Relaxed crystal structures

Ag16Cd8IrSi7O32 (P1), relaxed in r2SCAN:
{"group": "P1", "cell": {"a": 10.722, "b": 10.622, "c": 10.616, "alpha": 96.28, "beta": 117.02, "gamma": 117.5}, "sites": [["Ag", "1a", 0, 0, 0], ["Ag", "1a", 0.2344, 0.3442, 0.108], ["Ag", "1a", -0.0285, 0.0164, 0.522], ["Ag", "1a", 0.2354, 0.3649, 0.6139], ["Ag", "1a", 0.0003, 0.474, -0.0474], ["Ag", "1a", 0.2643, 0.8711, 0.1068], ["Ag", "1a", 0.0036, 0.4952, 0.4556], ["Ag", "1a", 0.262, 0.9091, 0.6029], ["Ag", "1a", 0.4928, -0.0032, -0.0083], ["Ag", "1a", 0.749, 0.3418, 0.1206], ["Ag", "1a", 0.4875, -0.0165, 0.4996], ["Ag", "1a", 0.7418, 0.3422, 0.6196], ["Ag", "1a", 0.4949, 0.4993, -0.0338], ["Ag", "1a", 0.7629, 0.8807, 0.1159], ["Ag", "1a", 0.494, 0.4774, 0.4416], ["Ag", "1a", 0.752, 0.8799, 0.6256], ["Cd", "1a", 0.0138, 0.2605, 0.2653], ["Cd", "1a", 0.0056, 0.2552, 0.7507], ["Cd", "1a", -0.0207, 0.6895, 0.2008], ["Cd", "1a", 0.0005, 0.7367, 0.7153], ["Cd", "1a", 0.5072, 0.2844, 0.25], ["Cd", "1a", 0.5348, 0.2948, 0.788], ["Cd", "1a", 0.4995, 0.7342, 0.2151], ["Cd", "1a", 0.5011, 0.7403, 0.724], ["Ir", "1a", 0.2511, 0.0942, 0.3899], ["Si", "1a", 0.2466, 0.1192, 0.8843], ["Si", "1a", 0.2765, 0.6225, 0.3507], ["Si", "1a", 0.2668, 0.6307, 0.8448], ["Si", "1a", 0.7352, 0.1306, 0.3631], ["Si", "1a", 0.7396, 0.1117, 0.8798], ["Si", "1a", 0.7818, 0.645, 0.3508], ["Si", "1a", 0.7732, 0.6224, 0.8411], ["O", "1a", 0.2339, 0.2517, 0.3177], ["O", "1a", 0.139, 0.4521, 0.2046], ["O", "1a", 0.2691, 0.0822, 0.0359], ["O", "1a", 0.4361, 0.1495, 0.3842], ["O", "1a", 0.2457, 0.2753, 0.9025], ["O", "1a", 0.1279, 0.4584, 0.7005], ["O", "1a", 0.2693, 0.1807, 0.5643], ["O", "1a", 0.4051, 0.1473, 0.8748], ["O", "1a", 0.2306, 0.742, 0.2946], ["O", "1a", 0.0421, 0.9299, 0.221], ["O", "1a", 0.2529, 0.6163, -0.0093], ["O", "1a", 0.4744, 0.6952, 0.4052], ["O", "1a", 0.2316, 0.753, 0.7838], ["O", "1a", 0.0615, 0.9714, 0.7296], ["O", "1a", 0.2633, 0.5981, 0.4951], ["O", "1a", 0.4624, 0.6899, 0.9029], ["O", "1a", 0.7313, 0.2726, 0.319], ["O", "1a", 0.6488, 0.4775, 0.2011], ["O", "1a", 0.7724, 0.0815, 0.0364], ["O", "1a", 0.8997, 0.1398, 0.3803], ["O", "1a", 0.7559, 0.2764, 0.9034], ["O", "1a", 0.6422, 0.4563, 0.6883], ["O", "1a", 0.7566, 0.1521, 0.5297], ["O", "1a", 0.8782, 0.1171, 0.8489], ["O", "1a", 0.7438, 0.7691, 0.2959], ["O", "1a", 0.5567, 0.9651, 0.2294], ["O", "1a", 0.7435, 0.5726, -0.0277], ["O", "1a", 0.98, 0.7087, 0.4117], ["O", "1a", 0.7302, 0.7469, 0.8015], ["O", "1a", 0.544, 0.968, 0.7336], ["O", "1a", 0.7599, 0.6224, 0.4911], ["O", "1a", 0.9713, 0.6943, 0.9022]]}

Ag16Cd7AuSi8O32 (P1), relaxed in r2SCAN:
{"group": "P1", "cell": {"a": 9.91, "b": 10.614, "c": 10.728, "alpha": 102.77, "beta": 112.67, "gamma": 112.4}, "sites": [["Ag", "1a", 0, 0, 0], ["Ag", "1a", 0.1987, 0.3876, 0.0887], ["Ag", "1a", -0.0448, -0.0146, 0.5119], ["Ag", "1a", 0.1551, 0.3041, 0.5807], ["Ag", "1a", -0.069, 0.4748, -0.03], ["Ag", "1a", 0.2, 0.8322, 0.1112], ["Ag", "1a", -0.0105, 0.4383, 0.4307], ["Ag", "1a", 0.2328, 0.9057, 0.5899], ["Ag", "1a", 0.4519, -0.0449, -0.0147], ["Ag", "1a", 0.7273, 0.3659, 0.1137], ["Ag", "1a", 0.4754, -0.0093, 0.4785], ["Ag", "1a", 0.7247, 0.4025, 0.5876], ["Ag", "1a", 0.4737, 0.4875, -0.0074], ["Ag", "1a", 0.7675, 0.9198, 0.119], ["Ag", "1a", 0.4699, 0.4979, 0.4858], ["Ag", "1a", 0.6633, 0.8331, 0.6013], ["Au", "1a", -0.0088, 0.2203, 0.1828], ["Cd", "1a", -0.0794, 0.2066, 0.7434], ["Cd", "1a", -0.0401, 0.7518, 0.2493], ["Cd", "1a", -0.0098, 0.7542, 0.7222], ["Cd", "1a", 0.4854, 0.2395, 0.2365], ["Cd", "1a", 0.4981, 0.2762, 0.7343], ["Cd", "1a", 0.4973, 0.746, 0.2114], ["Cd", "1a", 0.4106, 0.6994, 0.7358], ["Si", "1a", 0.2462, 0.1283, 0.373], ["Si", "1a", 0.2513, 0.131, 0.8809], ["Si", "1a", 0.2502, 0.6363, 0.3625], ["Si", "1a", 0.1713, 0.5677, 0.837], ["Si", "1a", 0.722, 0.1025, 0.3584], ["Si", "1a", 0.6768, 0.079, 0.846], ["Si", "1a", 0.7152, 0.6017, 0.3446], ["Si", "1a", 0.7379, 0.6418, 0.8793], ["O", "1a", 0.2176, 0.2628, 0.3366], ["O", "1a", 0.0988, 0.4948, 0.2003], ["O", "1a", 0.276, 0.0712, 0.0123], ["O", "1a", 0.438, 0.1772, 0.4056], ["O", "1a", 0.1667, 0.2358, 0.8908], ["O", "1a", -0.0265, 0.4326, 0.7594], ["O", "1a", 0.2432, 0.1327, 0.5254], ["O", "1a", 0.4355, 0.2296, 0.8983], ["O", "1a", 0.2192, 0.7787, 0.3801], ["O", "1a", 0.1018, 0.9619, 0.2318], ["O", "1a", 0.2483, 0.6416, 0.0174], ["O", "1a", 0.4353, 0.6868, 0.3759], ["O", "1a", 0.1857, 0.6961, 0.7731], ["O", "1a", 0.1175, 0.9777, 0.7201], ["O", "1a", 0.2515, 0.5809, 0.494], ["O", "1a", 0.2855, 0.505, 0.7973], ["O", "1a", 0.7412, 0.2657, 0.3711], ["O", "1a", 0.5235, 0.4539, 0.2223], ["O", "1a", 0.7614, 0.1727, 0.0274], ["O", "1a", 0.8732, 0.0864, 0.3402], ["O", "1a", 0.6757, 0.1937, 0.7661], ["O", "1a", 0.5982, 0.4916, 0.7187], ["O", "1a", 0.738, 0.0733, 0.5054], ["O", "1a", 0.8007, 0.0231, 0.8174], ["O", "1a", 0.7338, 0.746, 0.3012], ["O", "1a", 0.5324, 0.9682, 0.2152], ["O", "1a", 0.7738, 0.5836, 0.0123], ["O", "1a", 0.8628, 0.5767, 0.3306], ["O", "1a", 0.6566, 0.7471, 0.9047], ["O", "1a", 0.4864, 0.9399, 0.7825], ["O", "1a", 0.7472, 0.6408, 0.5133], ["O", "1a", 0.9163, 0.741, 0.8872]]}
